Relaxed structures from a DFT study of interstitial Mg at the perfect basal screw dislocation in GaN (P63mc)

They can include metastable forms and reference structures, such as a clean host or a free molecule. Learned potentials proposed many of the starting structures, and made any amorphous part.

The defect in the dipole's cell (Ga288MgN288, charge -2), relaxed in r2SCAN:
577
Lattice="16.6421 -15.5336 1.5917 16.5744 15.5336 -1.592 0 0 12.7345" pbc="T T T"
N 23.27 7.455 -0.747
Ga 10.375 8.053 -0.584
Ga 21.434 8.098 -0.562
N 21.438 4.881 -0.494
N 12.218 7.436 -0.455
N 21.436 10.049 -0.517
Ga 12.22 5.488 -0.415
Ga 17.736 5.515 -0.369
N 17.738 7.463 -0.435
Ga 15.898 8.092 -0.403
N 15.904 10.041 -0.382
Ga 12.224 10.654 -0.437
Ga 17.742 10.683 -0.397
N 15.903 4.867 -0.337
N 17.742 12.632 -0.31
Ga 15.905 13.266 -0.262
N 12.202 2.259 -0.202
N 17.721 2.277 -0.214
Ga 15.887 2.917 -0.187
N 15.932 -0.317 0.1
Ga 17.757 0.335 0.059
N 21.591 -0.321 0.162
Ga 12.231 0.316 0.157
N 3.86 2.277 0.222
Ga 29.76 2.914 0.22
N 17.767 -2.902 0.312
Ga 15.928 -2.269 0.281
N 12.243 -2.919 0.37
Ga 21.493 -2.298 0.449
N 10.425 -0.325 0.359
N 26.067 2.235 0.361
Ga 10.41 -2.267 0.513
N 10.404 -5.495 0.629
Ga 7.609 2.899 0.575
N 7.611 4.85 0.639
Ga 26.053 5.483 0.582
Ga 24.239 2.855 0.744
Ga 23.314 -4.899 0.757
N 23.303 -2.961 0.834
Ga 24.205 8.092 0.825
Ga 6.702 -4.844 0.906
N 6.69 -2.892 0.947
Ga 23.376 0.135 0.937
N 24.217 4.815 0.851
N 27.035 -5.538 1.019
Ga 9.445 5.474 0.987
N 9.438 7.425 0.994
N 20.501 7.456 1.04
Ga 20.504 5.504 1.104
Ga 13.137 8.078 1.146
Ga 18.664 8.096 1.149
Ga 20.506 10.684 1.093
Ga 4.856 -2.268 1.169
Ga 27.051 -2.298 1.191
N 9.394 2.245 1.243
N 20.474 2.262 1.226
N 13.144 4.855 1.198
N 18.664 4.873 1.221
Ga 14.976 5.502 1.243
N 14.978 7.451 1.189
N 13.145 10.026 1.16
N 18.667 10.045 1.182
Ga 14.98 10.674 1.215
N 28.885 -2.935 1.276
Ga 6.644 0.353 1.315
Ga 18.651 2.923 1.347
N 14.986 12.622 1.316
Ga 18.663 13.27 1.289
N 27.124 -0.358 1.445
N 4.837 -0.319 1.398
N 14.96 2.268 1.416
Ga 13.127 2.908 1.379
N 32.555 -0.319 1.508
Ga 1.161 0.332 1.507
Ga 28.908 0.314 1.52
Ga 20.516 0.336 1.642
N 15.019 -13.26 1.748
N 18.694 -0.319 1.669
Ga 14.981 0.321 1.666
Ga 18.68 -12.611 1.767
N 13.164 -0.326 1.759
N 28.835 2.265 1.805
N 18.694 -10.661 1.923
Ga 15.016 -10.03 1.925
N 15.002 -2.913 1.885
Ga 13.165 -2.274 1.934
Ga 18.692 -2.273 1.897
Ga 9.441 0.317 1.945
Ga 4.796 2.928 1.855
Ga 26.996 2.897 1.949
N 13.182 -10.671 1.981
Ga 20.533 -10.025 2.017
N 15.009 -8.08 1.991
Ga 13.167 -7.448 2.049
Ga 18.692 -7.443 2.019
N 18.694 -5.494 2.002
Ga 15.006 -4.861 1.982
N 20.524 -2.912 2.028
N 6.588 2.242 2.04
N 20.53 -8.079 2.119
N 13.169 -5.5 2.058
Ga 20.536 -4.866 2.096
N 9.463 -2.905 2.146
N 26.993 4.847 2.143
N 9.465 -8.095 2.202
Ga 9.473 -4.853 2.232
Ga 6.664 5.484 2.224
Ga 24.242 -7.472 2.357
N 24.255 -5.522 2.369
N 24.383 -0.46 2.45
N 23.27 7.439 2.427
N 7.636 -5.49 2.474
Ga 24.286 -2.378 2.452
Ga 7.64 -2.254 2.527
N 23.196 2.116 2.485
Ga 23.273 5.483 2.451
Ga 26.104 -4.908 2.601
N 10.387 4.845 2.616
Ga 10.37 8.063 2.604
Ga 21.434 8.093 2.613
N 26.116 -2.97 2.736
N 7.689 -0.314 2.748
N 21.434 4.853 2.689
N 12.213 7.44 2.731
N 17.736 7.46 2.745
N 21.438 10.044 2.664
Ga 12.215 10.659 2.748
N 3.923 -2.9 2.761
Ga 10.374 2.9 2.834
Ga 21.412 2.895 2.78
N 15.897 4.866 2.844
Ga 12.219 5.491 2.771
Ga 17.731 5.511 2.806
Ga 15.897 8.092 2.78
N 15.903 10.041 2.802
Ga 17.74 10.682 2.785
Ga 29.791 -2.278 2.894
N 17.738 12.632 2.873
Ga 15.9 13.267 2.922
Ga 3.906 0.343 3.042
Ga 26.112 0.282 3.01
N 12.204 2.259 2.984
N 17.705 2.273 2.956
Ga 15.877 2.918 2.99
N 2.083 -0.314 3.072
N 29.815 -0.33 3.095
Ga 31.63 0.324 3.121
Ga 17.708 0.328 3.21
N 17.764 -13.256 3.341
N 15.894 -0.324 3.269
N 21.438 -0.342 3.321
Ga 12.235 0.315 3.341
Ga 15.934 -12.616 3.354
N 3.862 2.278 3.408
Ga 29.75 2.912 3.404
N 15.938 -10.667 3.506
Ga 17.774 -10.026 3.522
N 17.755 -2.914 3.488
Ga 15.919 -2.272 3.46
N 10.428 -0.325 3.543
N 26.019 2.233 3.528
N 21.461 -10.654 3.613
Ga 12.252 -10.036 3.593
N 12.24 -8.085 3.646
N 17.769 -8.077 3.604
Ga 15.929 -7.445 3.584
N 15.928 -5.496 3.578
Ga 17.766 -4.862 3.582
N 12.244 -2.92 3.554
Ga 21.455 -2.299 3.632
Ga 21.464 -7.455 3.728
N 21.465 -5.508 3.707
Ga 12.242 -4.866 3.654
Ga 10.411 -2.267 3.696
Ga 23.234 0.307 3.683
Ga 10.398 -7.45 3.779
N 10.404 -5.499 3.809
Ga 7.61 2.901 3.76
N 7.612 4.851 3.824
Ga 26.053 5.496 3.76
N 23.302 -8.096 3.926
Ga 23.303 -4.886 3.94
N 23.275 -2.942 3.993
Ga 24.21 2.912 3.952
N 24.215 4.853 4.02
Ga 24.202 8.091 4.002
Ga 6.702 -4.843 4.088
N 6.691 -2.892 4.13
N 27.023 -5.523 4.209
Ga 9.442 5.482 4.17
N 9.43 7.434 4.178
N 20.497 7.464 4.215
Ga 20.489 5.517 4.274
Ga 13.135 8.084 4.33
Ga 18.659 8.098 4.329
N 13.141 10.032 4.342
Ga 20.506 10.683 4.274
Ga 4.857 -2.267 4.352
Ga 27.03 -2.286 4.37
N 9.395 2.245 4.428
N 20.423 2.269 4.414
N 13.145 4.856 4.382
N 18.65 4.878 4.4
Ga 14.977 5.503 4.428
N 14.976 7.453 4.372
N 18.666 10.047 4.364
Ga 14.976 10.677 4.398
N 28.863 -2.927 4.458
Ga 6.646 0.354 4.499
Ga 18.612 2.93 4.525
N 14.975 12.626 4.497
Ga 18.663 13.271 4.47
N 4.841 -0.318 4.582
N 27.053 -0.341 4.586
N 14.965 2.269 4.604
Ga 13.13 2.909 4.565
N 32.546 -0.318 4.694
Ga 1.155 0.332 4.692
Ga 28.859 0.315 4.689
N 18.573 -0.334 4.823
Ga 20.362 0.329 4.769
N 15.012 -13.26 4.933
N 13.167 -0.325 4.947
Ga 14.986 0.32 4.856
Ga 18.683 -12.609 4.954
N 28.808 2.266 4.982
Ga 4.798 2.929 5.039
N 18.697 -10.658 5.11
Ga 15.014 -10.031 5.11
N 15.004 -2.911 5.073
Ga 13.166 -2.272 5.119
Ga 18.671 -2.278 5.075
Ga 9.444 0.317 5.129
Ga 26.97 2.902 5.122
N 13.179 -10.673 5.165
Ga 20.535 -10.018 5.205
N 15.007 -8.081 5.176
Ga 13.166 -7.448 5.232
Ga 18.691 -7.443 5.205
N 13.169 -5.5 5.242
N 18.687 -5.497 5.189
Ga 15.006 -4.86 5.167
N 20.501 -2.935 5.204
N 6.59 2.242 5.224
N 20.533 -8.068 5.311
Ga 20.529 -4.872 5.278
N 9.465 -2.905 5.329
N 24.307 -0.346 5.326
N 26.985 4.852 5.32
N 9.466 -8.086 5.384
Ga 9.473 -4.853 5.413
Ga 6.663 5.491 5.406
Ga 24.236 -7.448 5.546
N 24.241 -5.49 5.558
Ga 24.244 -2.264 5.589
N 23.156 2.345 5.599
Ga 23.261 5.509 5.63
N 23.265 7.46 5.606
N 7.635 -5.49 5.654
Ga 7.641 -2.253 5.711
Ga 26.084 -4.869 5.784
N 10.387 4.848 5.798
Ga 10.368 8.075 5.782
Ga 21.429 8.1 5.794
N 21.436 10.049 5.846
N 3.923 -2.9 5.942
N 26.071 -2.92 5.913
N 7.691 -0.314 5.932
Ga 21.354 2.973 5.942
N 21.408 4.91 5.869
N 12.21 7.444 5.913
N 17.737 7.463 5.93
Ga 12.209 10.671 5.929
Ga 10.375 2.902 6.017
N 15.899 4.867 6.029
Ga 12.218 5.494 5.954
Ga 17.732 5.515 5.993
Ga 15.897 8.094 5.963
N 15.903 10.043 5.982
Ga 17.74 10.685 5.966
Ga 29.777 -2.272 6.074
N 17.737 12.634 6.053
Ga 15.9 13.269 6.1
Ga 3.907 0.344 6.224
Ga 26.012 0.323 6.152
N 12.205 2.26 6.168
N 17.713 2.277 6.158
Ga 15.881 2.917 6.181
N 2.084 -0.314 6.253
N 29.78 -0.323 6.265
Ga 31.606 0.324 6.299
Ga 22.956 0.48 6.343
N 21.205 -0.366 6.351
Ga 17.718 0.329 6.419
N 17.76 -13.255 6.524
Ga 15.929 -12.616 6.538
N 15.901 -0.32 6.471
Ga 12.237 0.316 6.527
N 3.861 2.278 6.59
Ga 29.736 2.911 6.582
N 15.936 -10.666 6.69
Ga 17.772 -10.023 6.707
N 12.246 -2.917 6.739
N 17.759 -2.903 6.686
Ga 15.92 -2.268 6.65
N 10.43 -0.324 6.728
N 25.977 2.26 6.704
N 21.463 -10.654 6.796
Ga 12.246 -10.036 6.774
N 12.238 -8.084 6.829
N 17.768 -8.074 6.791
Ga 15.928 -7.442 6.769
N 15.93 -5.492 6.764
Ga 12.243 -4.862 6.838
Ga 17.768 -4.854 6.769
Ga 21.438 -2.263 6.787
Ga 21.471 -7.427 6.916
N 21.48 -5.468 6.899
Ga 10.412 -2.266 6.88
Ga 7.61 2.902 6.942
Ga 26.052 5.514 6.941
Ga 10.399 -7.441 6.961
N 10.405 -5.492 6.992
N 7.612 4.853 7.004
N 23.3 -8.089 7.107
Ga 23.316 -4.8 7.131
Ga 24.18 2.971 7.133
N 23.302 -2.813 7.201
N 24.213 4.909 7.198
Ga 24.201 8.095 7.187
Ga 6.701 -4.844 7.271
N 6.691 -2.892 7.312
N 27.017 -5.51 7.38
Ga 9.442 5.485 7.351
N 9.43 7.438 7.356
N 20.496 7.483 7.404
Ga 4.857 -2.267 7.535
Ga 27.005 -2.264 7.549
Ga 20.487 5.541 7.471
Ga 13.136 8.084 7.51
Ga 18.658 8.106 7.514
N 13.144 10.033 7.517
N 18.663 10.053 7.547
Ga 20.505 10.685 7.458
N 28.848 -2.913 7.638
N 9.394 2.245 7.61
N 20.466 2.293 7.617
N 13.146 4.857 7.564
N 18.656 4.883 7.587
Ga 14.978 5.504 7.612
N 14.978 7.454 7.555
Ga 14.978 10.678 7.579
Ga 6.646 0.354 7.682
Ga 13.131 2.91 7.75
Ga 18.636 2.933 7.721
N 14.98 12.627 7.676
Ga 18.662 13.272 7.652
N 4.84 -0.318 7.764
N 26.976 -0.313 7.753
N 14.966 2.271 7.793
N 32.543 -0.316 7.863
Ga 1.153 0.333 7.869
Ga 28.82 0.317 7.86
N 18.642 -0.311 8.046
Ga 14.989 0.324 8.05
Ga 20.45 0.349 7.975
N 14.999 -13.26 8.112
Ga 18.683 -12.607 8.136
N 13.171 -0.323 8.136
N 28.797 2.268 8.16
Ga 4.797 2.929 8.22
N 13.174 -10.673 8.346
N 18.698 -10.656 8.293
Ga 15.01 -10.03 8.292
N 15.006 -2.908 8.261
Ga 13.167 -2.27 8.305
Ga 18.684 -2.26 8.268
Ga 9.444 0.317 8.313
Ga 26.958 2.906 8.302
Ga 20.535 -10.015 8.384
N 15.006 -8.079 8.36
Ga 13.165 -7.446 8.415
Ga 18.695 -7.432 8.387
N 13.17 -5.498 8.426
N 18.699 -5.48 8.372
Ga 15.006 -4.857 8.352
N 20.528 -2.879 8.407
N 6.589 2.243 8.405
N 20.533 -8.065 8.486
Ga 20.539 -4.838 8.469
N 9.464 -2.903 8.512
N 26.982 4.86 8.498
N 9.469 -8.07 8.565
Ga 9.472 -4.851 8.597
Ga 23.191 0.573 8.554
Ga 6.663 5.489 8.586
Ga 24.236 -7.441 8.719
N 24.245 -5.482 8.729
N 7.634 -5.486 8.838
Ga 23.276 5.512 8.831
N 23.269 7.466 8.797
Ga 7.64 -2.253 8.894
Ga 24.296 -2.232 8.909
N 23.244 2.488 8.857
Ga 26.094 -4.873 8.969
N 10.388 4.847 8.978
Ga 10.373 8.063 8.962
Ga 21.432 8.103 8.986
N 21.435 10.053 9.032
N 3.922 -2.898 9.126
N 26.111 -2.939 9.112
N 7.69 -0.314 9.116
N 21.417 4.928 9.057
Ga 12.22 5.492 9.136
N 12.216 7.44 9.095
N 17.738 7.466 9.114
Ga 15.898 8.094 9.147
Ga 12.223 10.66 9.112
Ga 10.374 2.902 9.199
Ga 21.401 2.991 9.15
N 15.902 4.869 9.213
Ga 17.735 5.518 9.179
N 15.903 10.043 9.165
Ga 17.74 10.686 9.152
N 17.738 12.635 9.237
Ga 29.783 -2.27 9.25
N 17.72 2.285 9.346
Ga 15.901 13.269 9.283
N 2.081 -0.313 9.432
N 29.788 -0.319 9.424
Ga 3.905 0.343 9.406
N 12.204 2.26 9.351
Ga 15.886 2.921 9.366
N 24.445 -0.415 9.46
Ga 26.148 0.324 9.483
Ga 31.614 0.326 9.469
N 21.521 -0.249 9.648
Ga 17.741 0.342 9.614
N 17.758 -13.255 9.704
Ga 15.926 -12.615 9.715
N 15.923 -0.316 9.66
Ga 12.236 0.317 9.712
Ga 15.926 -2.266 9.836
N 3.86 2.278 9.771
Ga 29.74 2.913 9.757
N 15.936 -10.665 9.87
Ga 17.772 -10.021 9.888
N 15.933 -5.49 9.947
N 12.245 -2.916 9.923
N 17.766 -2.896 9.872
N 10.429 -0.324 9.912
N 26.052 2.278 9.922
N 21.462 -10.653 9.977
Ga 12.244 -10.034 9.955
N 12.239 -8.082 10.013
N 17.77 -8.07 9.971
Ga 15.929 -7.441 9.951
Ga 12.244 -4.861 10.022
Ga 17.771 -4.849 9.953
Ga 21.497 -2.236 9.983
Ga 10.401 -7.436 10.146
Ga 21.465 -7.439 10.096
N 21.47 -5.487 10.078
Ga 10.411 -2.267 10.065
Ga 7.608 2.901 10.124
Ga 26.069 5.516 10.132
N 10.405 -5.488 10.177
N 7.611 4.852 10.186
N 23.301 -8.09 10.284
Ga 23.311 -4.859 10.317
N 23.295 -2.919 10.418
Ga 24.253 2.979 10.376
N 24.236 4.92 10.409
Ga 24.205 8.092 10.376
Ga 6.702 -4.844 10.456
N 6.69 -2.891 10.496
Ga 9.444 5.476 10.535
N 9.438 7.426 10.541
N 27.032 -5.527 10.559
N 20.5 7.477 10.595
Ga 20.506 10.685 10.644
Ga 4.856 -2.268 10.718
Ga 27.054 -2.282 10.743
N 13.148 4.855 10.748
Ga 20.498 5.532 10.665
N 14.981 7.452 10.739
Ga 13.139 8.079 10.695
Ga 18.66 8.103 10.701
N 13.148 10.026 10.706
N 18.664 10.051 10.732
N 28.886 -2.929 10.824
N 9.393 2.245 10.792
N 20.467 2.306 10.793
N 18.661 4.888 10.774
Ga 14.98 5.503 10.796
Ga 14.983 10.674 10.764
Ga 18.662 13.271 10.838
N 4.837 -0.318 10.947
Ga 6.644 0.354 10.865
Ga 13.131 2.909 10.932
Ga 18.641 2.942 10.909
N 14.992 12.622 10.865
N 27.139 -0.344 10.996
N 32.543 -0.315 11.043
N 14.966 2.271 10.974
Ga 1.155 0.332 11.05
Mg 23.26 0.276 11.05
Ga 28.918 0.32 11.067
N 18.704 -0.309 11.23
Ga 14.994 0.324 11.232
Ga 20.491 0.386 11.162
N 15.003 -13.259 11.291
Ga 18.681 -12.609 11.317
N 13.174 -0.323 11.318
N 15.006 -2.909 11.442
N 28.844 2.269 11.355
Ga 4.795 2.926 11.404
N 13.174 -10.671 11.526
N 18.695 -10.659 11.474
Ga 15.01 -10.03 11.473
N 15.007 -8.079 11.542
Ga 15.007 -4.858 11.535
Ga 13.168 -2.271 11.488
Ga 18.701 -2.265 11.452
Ga 9.44 0.317 11.495
Ga 27.01 2.906 11.5
Ga 20.533 -10.021 11.567
Ga 13.166 -7.447 11.598
Ga 18.696 -7.434 11.57
N 13.17 -5.498 11.609
N 18.701 -5.481 11.555
Ga 20.542 -4.843 11.645
N 20.539 -2.877 11.58
N 6.588 2.242 11.589
N 20.531 -8.074 11.669
N 9.462 -2.905 11.697
N 26.997 4.856 11.693
N 9.475 -8.069 11.751
Ga 9.472 -4.853 11.783
Ga 6.663 5.482 11.772
Ga 24.242 -7.467 11.903
N 24.26 -5.518 11.914
N 7.635 -5.488 12.025
Ga 24.329 -2.333 12.05
N 23.245 2.247 11.954
Ga 23.28 5.502 12.021
Ga 26.111 -4.909 12.15
Ga 7.639 -2.254 12.078
N 10.388 4.844 12.164
N 26.146 -2.981 12.289
N 3.922 -2.898 12.311
N 24.51 -0.469 12.343
N 7.687 -0.315 12.299
Ga 21.457 2.924 12.322
Ga 29.798 -2.278 12.443
Ga 10.372 2.9 12.382
N 2.08 -0.313 12.617
N 29.829 -0.329 12.641
Ga 3.904 0.342 12.59
Ga 26.195 0.281 12.615
Ga 31.64 0.325 12.668
N 17.759 -13.256 12.887
Ga 15.928 -12.616 12.897
N 15.935 -10.666 13.053
Ga 12.255 -10.034 13.144
Ga 17.772 -10.024 13.07
Ga 15.93 -7.443 13.133
N 15.933 -5.493 13.129
Ga 17.771 -4.854 13.135
N 21.461 -10.657 13.161
N 12.242 -8.083 13.198
N 17.77 -8.074 13.152
Ga 12.242 -4.865 13.205
Ga 21.463 -7.452 13.277
Ga 10.401 -7.445 13.335
N 21.467 -5.5 13.257
N 23.301 -8.099 13.471
